Relaxed structures: amorphous Si50B45Ti5 oxide

A learned potential made each cell by melting and quenching, and DFT then relaxed it at 0 K.

A cell of the glass, with its volume free (B16O64Si18Ti2), relaxed in r2SCAN+rVV10:
100
Lattice="11.3081 0 0 0 11.3081 0 0 0 11.3081" pbc="T T T"
O 9.056 7.746 0.007
O 1.129 5.477 0.221
O 3.196 6.646 0.191
Si 7.024 5.435 0.341
Si 6.254 10.501 0.256
O 7.68 11.257 0.343
O 0.912 1.115 0.655
O 6.929 6.987 0.813
O 9.594 1.185 0.934
B 8.024 7.836 0.891
B 8.27 0.904 1.117
O 0.521 7.892 1.291
Si 10.966 0.597 1.542
Si 0.651 6.287 1.548
O 7.464 4.596 1.627
O 10.784 10.286 1.597
O 5.901 9.807 1.71
O 7.977 8.73 1.917
Ti 3.392 6.967 1.966
O 7.614 1.648 2.062
O 10.59 5.588 2.05
Si 0.54 9.245 2.201
O 1.905 10.143 2.204
B 6.673 8.897 2.396
O 4.842 6.094 2.543
O 1.894 6.15 2.608
O 3.626 8.643 2.569
O 5.468 0.989 2.829
B 6.492 1.89 2.804
B 3.133 9.904 2.76
O 11.165 1.047 3.085
Si 7.363 4.373 3.217
O 0.032 3.393 3.373
Si 10.381 4.692 3.384
O 6.427 3.071 3.498
O 6.228 8.195 3.49
O 3.741 10.849 3.522
O 8.895 4.124 3.633
O 0.292 8.778 3.732
B 4.692 0.463 3.83
Si 5.623 6.717 3.831
B 11.111 2.134 3.884
O 6.809 5.639 4.079
O 10.699 5.699 4.613
B 0.826 8.415 4.931
O 4.519 6.782 5.022
O 2.081 7.847 5.032
O 4.915 0.856 5.13
O 10.875 1.914 5.214
Si 3.164 6.977 5.883
O 9.231 9.674 6.01
Si 10.113 5.412 6.093
O 0.13 8.678 6.072
B 10.61 2.661 6.32
O 9.88 3.821 6.283
O 8.771 6.252 6.329
O 2.481 5.601 6.421
B 7.914 9.682 6.406
O 7.149 10.812 6.455
B 10.444 9.473 6.594
Ti 5.43 0.102 6.695
O 7.31 8.487 6.718
O 4.339 10.013 6.696
O 11.25 5.89 7.109
Si 7.789 7.062 7.31
O 3.579 7.675 7.284
O 11.063 2.188 7.521
O 6.457 6.161 7.499
Si 1.398 5.393 7.613
Si 3.553 9.179 7.843
O 10.707 10.032 7.811
O 1.393 3.836 7.99
O 2.071 9.76 8.042
O 5.014 0.749 8.359
B 0.615 2.78 8.397
B 5.587 6.204 8.546
O 8.54 7.356 8.712
O 4.79 5.112 8.751
Si 0.644 9.751 8.817
O 1.557 6.365 8.92
O 4.363 9.237 9.246
B 0.42 6.989 9.424
O 5.662 7.25 9.44
O 0.742 2.281 9.645
O 0.393 8.339 9.556
B 5.457 8.563 9.729
O 10.632 6.249 9.792
Si 4.477 1.131 9.851
O 0.636 10.92 9.906
O 4.85 2.696 9.992
O 2.897 0.908 10.078
Si 4.569 4.266 10.117
Si 9.105 6.689 10.071
Si 1.319 0.988 10.404
O 8.172 5.407 10.482
O 6.346 9.241 10.525
O 3.031 4.437 10.594
O 5.174 0.262 11.034
B 2.441 5.532 11.138
O 5.62 4.853 11.181

A cell of the glass, with its volume free (B16O64Si18Ti2), relaxed in r2SCAN+rVV10:
100
Lattice="11.1581 0 0 0 11.1581 0 0 0 11.1581" pbc="T T T"
O 8.439 10.542 0.014
O 6.746 5.045 0.18
Ti 6.109 6.814 0.165
O 9.22 3.731 0.365
B 3.061 6.457 0.427
O 4.949 9.463 0.354
O 2.672 10.072 0.523
O 0.18 10.871 0.465
O 4.389 6.76 0.603
Ti 5.373 3.457 0.814
Si 10.694 4.296 0.787
O 0.566 3.058 0.931
O 4.405 1.934 1.106
B 8.007 10.935 1.242
O 2.428 5.664 1.336
Si 1.493 10.714 1.406
O 7.133 7.45 1.5
O 6.94 2.812 1.641
O 6.961 10.315 1.842
O 8.619 0.819 1.895
Si 5.42 9.881 1.866
O 1.894 1.019 1.993
O 4.706 4.486 2.108
B 4.488 1.295 2.307
Si 1.243 2.47 2.305
O 10.653 4.972 2.266
O 8.466 5.776 2.394
O 4.503 11.09 2.384
Si 3.199 4.867 2.556
B 7.518 6.735 2.618
O 1.087 9.705 2.595
Si 7.871 2.029 2.699
O 2.345 3.527 2.828
B 9.602 5.398 3.035
O 5.23 8.722 2.959
O 9.05 2.875 3.438
O 4.691 1.961 3.49
O 0.175 2.239 3.485
O 3.343 5.907 3.785
O 6.975 6.966 3.842
O 6.972 1.432 3.932
O 10.863 7.848 4.028
Si 0.938 8.925 3.985
B 10.203 2.586 4.151
O 2.27 8.004 4.217
B 5.663 1.488 4.335
B 2.303 6.63 4.301
Si 6.051 8.242 4.262
O 9.774 5.536 4.388
O 1.252 5.917 4.821
O 7.02 9.402 4.832
Si 10.904 6.515 4.983
O 0.611 9.974 5.172
O 4.965 7.896 5.403
O 10.227 2.648 5.513
O 5.319 1.058 5.578
B 7.892 9.931 5.743
O 9.201 9.528 5.772
Si 10.64 10.04 6.345
O 10.661 6.772 6.556
B 4.832 8.512 6.607
O 7.457 10.892 6.611
O 10.479 0.391 6.824
Si 6.206 0.73 6.892
Si 10.557 1.989 6.949
O 3.789 9.341 6.899
O 6.849 2.11 7.433
O 0.854 2.344 7.581
O 5.832 8.323 7.554
O 11.147 9.108 7.581
O 2.574 0.321 7.761
Si 0.196 7.52 7.823
O 1.766 7.109 7.933
O 5.213 0.114 8.002
O 9.432 2.547 7.97
Si 3.803 10.483 8.071
Si 1.898 1.566 8.554
Si 7.967 2.284 8.577
O 4.318 6.883 8.607
B 5.505 7.569 8.635
O 2.764 4.827 8.914
Si 2.812 6.443 8.972
O 3.083 2.511 9.088
O 10.639 7.094 9.191
O 7.87 0.978 9.543
O 7.553 3.556 9.474
B 3.435 3.769 9.495
O 3.675 9.805 9.539
O 10.101 0.333 9.707
O 6.372 7.48 9.681
O 1.203 0.932 9.874
O 8.865 5.828 10.02
B 10.213 6.098 10
B 8.819 0.212 10.157
B 0.116 0.313 10.401
O 4.409 3.945 10.434
O 2.422 6.931 10.475
Si 8.121 4.517 10.622
O 11.087 5.378 10.787
B 3.751 9.804 10.903

A cell of the glass, with its volume free (B16O64Si18Ti2), relaxed in r2SCAN+rVV10:
100
Lattice="11.1169 0 0 0 11.1169 0 0 0 11.1169" pbc="T T T"
Si 4.849 10.747 0.014
O 8.521 0.631 0.244
Si 10.741 5.712 0.563
B 7.241 0.776 0.706
O 3.367 11.013 0.659
O 2.833 3.248 0.961
B 5.408 6.439 0.95
O 5.392 9.587 1.015
O 0.438 6.945 1.277
O 6.358 7.323 1.396
O 2.171 9.051 1.429
O 9.744 4.891 1.554
B 2.922 10.185 1.672
O 4.981 5.475 1.818
O 7.114 1.116 2.024
O 7.081 3.721 2.112
Si 1.584 7.692 2.13
Si 6.162 8.738 2.149
O 4.764 2.235 2.387
O 2.804 6.657 2.351
Si 3.308 2.908 2.454
O 7.556 9.428 2.584
Si 6.349 2.374 2.679
Ti 8.441 4.681 2.843
O 3.33 10.557 2.932
Si 3.915 5.691 3.004
O 2.105 2.092 3.186
O 3.37 4.234 3.395
O 5.35 8.619 3.55
O 0.369 4.134 3.628
O 7.656 6.195 3.568
O 0.973 7.974 3.623
O 1.12 10.68 3.598
O 9.588 10.671 3.578
B 2.448 10.804 3.927
O 10.06 5.972 3.99
Si 8.313 9.766 3.977
Si 1.004 2.751 4.201
Si 10.905 0.083 4.329
O 10.909 1.701 4.332
O 6.557 2.335 4.28
B 0.075 5.263 4.332
O 8.502 3.699 4.418
O 4.506 6.311 4.372
Si 8.748 6.764 4.618
O 8.833 8.365 4.623
Si 4.543 7.889 4.741
O 3.023 8.418 4.707
B 1.709 8.11 4.772
B 7.439 3.084 5.03
O 7.392 10.535 5.088
O 2.833 11.041 5.21
O 0.872 5.684 5.338
O 1.671 3.059 5.639
O 3.788 2.029 5.732
O 10.955 10.646 5.84
B 2.983 3.103 6.031
O 1.108 7.921 5.996
B 7.503 0.303 6.137
B 3.378 0.768 6.11
O 8.569 6.209 6.121
B 0.513 6.723 6.187
O 5.185 8.083 6.211
O 7.156 3.158 6.369
O 8.721 0.617 6.695
O 6.402 0.915 6.688
O 3.466 4.124 6.785
B 6.306 2.261 7.004
O 10.713 6.504 7.149
Si 10.104 11.024 7.147
B 9.434 6.006 7.157
O 3.437 0.449 7.433
B 4.741 8.275 7.503
O 3.566 8.953 7.735
O 5.415 2.698 7.947
O 9.763 9.649 7.905
O 10.984 0.864 8.104
Si 4.351 3.912 8.142
O 9.007 5.366 8.283
O 5.112 5.285 8.457
O 5.496 7.803 8.547
Si 3.291 10.36 8.506
O 8.607 7.846 8.75
B 9.014 9.118 8.906
O 1.82 10.523 9.19
O 3.272 3.655 9.329
Si 5.647 6.45 9.418
Si 0.635 0.492 9.497
Si 8.638 6.404 9.47
O 4.494 10.448 9.59
O 7.137 6.104 9.952
O 8.623 9.831 10.009
O 1.218 1.863 10.12
Ti 1.949 3.447 10.547
O 10.623 11.024 10.506
O 9.741 6.424 10.622
B 9.261 10.886 10.613
O 4.835 6.513 10.825
O 0.69 4.736 10.918
O 6.102 0.669 11.051

A cell of the glass, with its volume free (B16O62Si18Ti), relaxed in r2SCAN+rVV10:
97
Lattice="11.115 0 0 0 11.115 0 0 0 11.115" pbc="T T T"
O 0.281 8.445 0.159
O 5.318 2.561 0.449
B 0.922 7.271 0.465
O 9.526 5.047 0.6
Si 6.266 3.852 0.706
O 0.652 3.704 0.788
O 1.187 10.903 0.825
O 7.637 3.491 1.52
O 1.844 7.187 1.452
O 5.45 4.951 1.553
O 5.399 7.607 1.633
O 8.057 9.215 1.881
Si 8.878 4.455 1.961
O 10.016 10.539 1.989
Si 0.385 0.045 2.188
B 4.942 8.77 2.23
B 9.384 9.365 2.246
Si 0.436 3.202 2.316
O 0.275 1.617 2.43
Si 5.21 6.224 2.492
O 3.614 8.844 2.606
O 5.8 9.774 2.564
B 7.158 9.776 2.743
O 10.097 3.773 2.8
Si 2.673 7.514 2.792
O 8.348 5.664 2.855
O 10.078 8.382 2.912
O 3.695 6.268 3.081
O 1.734 3.672 3.181
O 1.209 10.519 3.419
O 6.259 6.376 3.726
B 7.616 6.491 3.654
O 7.679 10.393 3.851
B 9.666 7.618 3.965
O 1.627 7.655 4.005
O 2.726 1.454 4.169
Si 2.701 3.053 4.344
O 4.267 3.525 4.348
O 8.306 7.508 4.261
Si 1.914 0.166 4.659
O 10.562 6.948 4.74
B 0.818 6.874 4.786
O 6.497 3.763 5.076
B 5.21 3.4 5.345
Si 8.233 10.494 5.342
O 9.798 10.02 5.509
O 2.907 10.288 5.46
O 0.705 0.618 5.672
O 8.133 0.954 5.693
O 1.359 5.999 5.656
O 2.046 3.479 5.757
B 7.538 3.977 5.949
O 8.086 5.222 6.023
O 7.327 9.646 6.36
O 6 7.355 6.544
Si 10.955 10.633 6.494
O 4.88 2.883 6.588
Si 2.061 4.879 6.555
B 7.899 1.662 6.819
O 8.061 3.02 6.771
O 3.587 5.317 6.886
Si 2.6 9.611 6.899
O 3.2 8.115 6.954
O 0.954 9.559 7.036
O 8.618 7.492 7.198
Si 7.198 8.271 7.17
Ti 4.437 6.858 7.317
Si 8.745 5.887 7.357
O 10.278 5.445 7.508
O 10.133 0.216 7.708
B 5.235 3.246 7.86
O 7.434 1.114 7.969
O 5.959 4.415 8.05
O 1.315 4.641 7.969
O 3.365 10.487 8.044
B 0.01 4.766 8.326
O 7.931 5.49 8.71
O 6.781 8.647 8.705
O 4.89 2.46 8.904
O 4.919 7.178 9.038
B 6.834 4.779 9.072
B 9.997 11.075 9.051
B 7.639 0.738 9.259
B 5.566 8.38 9.276
O 10.706 4.207 9.504
Si 3.655 10.287 9.637
O 8.851 0.282 9.718
O 11.024 10.489 9.696
O 4.941 9.369 9.961
O 6.611 0.832 10.143
Si 5.191 1.616 10.247
O 2.348 9.51 10.161
O 3.956 0.576 10.384
O 6.642 4.452 10.368
O 0.615 6.169 10.84
Si 0.899 9.845 10.767
Si 10.947 4.771 10.991

A cell of the glass, with its volume free (B16O62Si17Ti2), relaxed in r2SCAN+rVV10:
97
Lattice="11.2938 0 0 0 11.2938 0 0 0 11.2938" pbc="T T T"
O 5.376 8.059 0.012
O 2.129 2.511 0.181
O 9.635 5.103 0.23
B 10.849 9.452 0.332
O 0.866 6.099 0.466
Si 1.569 7.564 0.522
O 6.254 10.449 0.509
O 4.987 5.673 0.731
O 10.632 10.738 0.716
Si 6.921 3.064 0.833
O 0.476 8.663 0.997
Si 4.608 7.179 1.113
O 3.001 7.481 1.266
B 4.762 4.524 1.42
B 11.022 0.297 1.711
O 8.078 2.352 1.683
Si 2.656 2.787 1.703
O 3.485 4.179 1.674
O 5.834 3.752 1.806
B 8.774 1.206 1.944
O 10.134 1.277 2.05
O 3.687 1.555 2.001
O 8.153 0 2.134
Si 6.628 10.758 2.059
O 0.959 0.252 2.284
O 5.209 7.449 2.587
O 5.675 0.559 2.735
B 4.707 1.493 2.9
O 1.605 2.977 2.912
O 6.492 9.402 2.927
O 2.256 9.792 3.2
B 1.791 11.077 3.235
B 5.425 8.612 3.26
O 4.739 2.31 4.002
B 1.243 2.843 4.227
O 4.546 8.991 4.232
O 2.184 0.609 4.278
Si 2.944 8.991 4.447
O 0.006 2.295 4.497
O 2.159 7.611 4.69
O 1.991 3.345 5.3
Si 5.079 2.043 5.553
O 9.003 2.675 5.64
Si 2.747 0.221 5.763
O 2.703 9.887 5.813
O 6.624 1.669 5.885
Si 10.524 2.238 5.911
O 4.242 0.734 6.005
O 4.69 3.351 6.43
Ti 1.711 7.163 6.408
O 10.597 0.778 6.661
Si 7.777 2.506 6.663
O 1.244 5.462 6.66
O 11.273 7.861 6.676
Si 1.445 3.866 6.775
O 3.529 6.68 6.817
O 1.84 0.879 6.901
O 11.229 3.269 6.943
O 7.129 3.911 7.14
B 10.134 7.739 7.394
O 9.495 6.499 7.528
Si 0.489 0.497 7.734
Si 5.585 3.949 7.658
O 8.373 1.709 7.948
B 4.023 6.225 7.969
O 5.109 5.405 8.09
O 2.172 8.366 8.097
O 9.489 8.77 8.059
O 0.618 10.195 8.059
O 2.216 3.472 8.179
B 1.827 9.701 8.399
B 8.06 0.668 8.765
B 9.622 5.966 8.757
O 5.469 2.93 8.916
O 2.729 10.512 9.001
O 0.521 1.348 9.115
O 9.002 11.052 9.15
O 6.773 0.558 9.221
O 3.408 6.596 9.187
B 2.554 7.63 9.233
O 8.647 5.185 9.333
Si 9.009 9.441 9.439
B 3.999 10.772 9.434
O 10.767 6.294 9.486
O 4.934 9.794 9.551
O 4.243 0.79 9.74
Si 5.654 1.594 9.779
Ti 1.48 2.753 9.752
O 7.499 9.002 9.922
O 0.289 3.973 10.222
O 1.924 8.083 10.325
O 10.082 8.991 10.587
Si 6.076 9.342 10.629
B 8.602 4.805 10.656
Si 11.072 5.388 10.808
O 7.519 4.115 11.069
O 6.073 1.978 11.279

A cell of the glass, with its volume free (B16O64Si18Ti2), relaxed in r2SCAN+rVV10:
100
Lattice="11.0491 0 0 0 11.0491 0 0 0 11.0491" pbc="T T T"
O 7.165 3.027 0.194
O 4.67 4.867 0.327
Si 0.83 6.082 0.294
O 9.245 9.929 0.289
O 5.3 0.698 0.433
O 8.199 0.994 0.409
O 0.398 1.461 0.438
O 0.388 7.639 0.364
O 1.07 10.215 0.452
Si 3.864 6.223 0.628
Si 4.927 10.232 0.82
O 2.317 5.876 0.901
B 6.956 8.208 0.937
O 6.316 9.411 0.879
B 7.959 2.254 0.976
B 8.65 10.898 1.035
B 0.689 0.303 1.102
O 10.877 5.181 1.205
O 4.517 6.86 1.955
O 7.53 7.836 2.119
O 8.391 2.586 2.207
O 4.163 10.063 2.235
O 7.834 5.229 2.352
O 8.541 10.79 2.37
O 0.583 0.34 2.46
B 10.835 5.162 2.574
Si 8.491 3.936 3.088
Si 7.568 6.608 3.158
O 10.067 4.261 3.275
O 0.495 6.084 3.287
O 1.871 9.235 3.274
B 8.9 9.983 3.41
O 10.177 9.473 3.539
Si 4.628 6.727 3.556
Si 3.454 9.509 3.574
Si 0.588 10.187 3.561
O 6.168 6.512 3.961
O 3.805 5.464 4.141
O 4.056 8.113 4.132
O 8.72 6.825 4.259
O 7.93 9.793 4.347
O 7.736 3.784 4.507
O 5.072 3.505 4.654
B 0.615 6.006 4.654
O 3.708 10.601 4.743
B 4.091 4.405 4.936
O 0.827 10.773 5.026
O 1.386 4.995 5.137
Si 6.5 3.433 5.484
O 11.045 6.917 5.466
Si 9.44 7.016 5.697
Si 7.722 9.377 5.892
O 6.311 8.584 6.038
B 1.083 0.468 6.122
O 6.855 1.984 6.065
O 3.369 4.281 6.168
B 1.978 4.584 6.275
O 8.985 8.445 6.318
Si 3.694 10.705 6.365
O 0.09 1.341 6.479
O 6.198 4.436 6.716
O 9.07 5.79 6.695
O 2.288 0.373 6.786
O 7.573 10.685 6.817
O 4.955 0.495 6.917
O 4.672 6.755 7.018
O 3.873 9.226 7.013
Si 6.531 0.835 7.14
Si 5.179 8.279 7.162
O 1.281 4.402 7.423
B 10.658 1.761 7.668
O 9.748 2.8 7.693
Ti 4.837 5.141 7.766
B 8.515 5.727 7.944
O 7.809 6.802 8.385
O 5.838 8.482 8.639
O 6.763 1.241 8.687
O 0.061 1.177 8.835
B 9.46 3.544 8.822
O 8.7 4.664 8.775
O 3.303 4.947 8.842
Si 1.775 4.517 8.984
O 5.782 5.221 9.297
Si 7.214 7.952 9.316
O 8.217 9.229 9.318
O 10.58 9.237 9.531
O 2.126 8.601 9.716
O 1.576 3.106 9.763
O 4.963 3.069 9.843
O 0.851 5.595 9.785
O 9.994 3.175 10.044
B 9.336 9.498 10.028
Si 0.263 2.206 10.083
B 5.143 4.395 10.197
Ti 6.143 1.811 10.303
B 3.374 8.552 10.292
O 3.977 7.343 10.52
Si 0.778 8.956 10.536
O 3.953 9.711 10.685
O 7.093 7.449 10.86
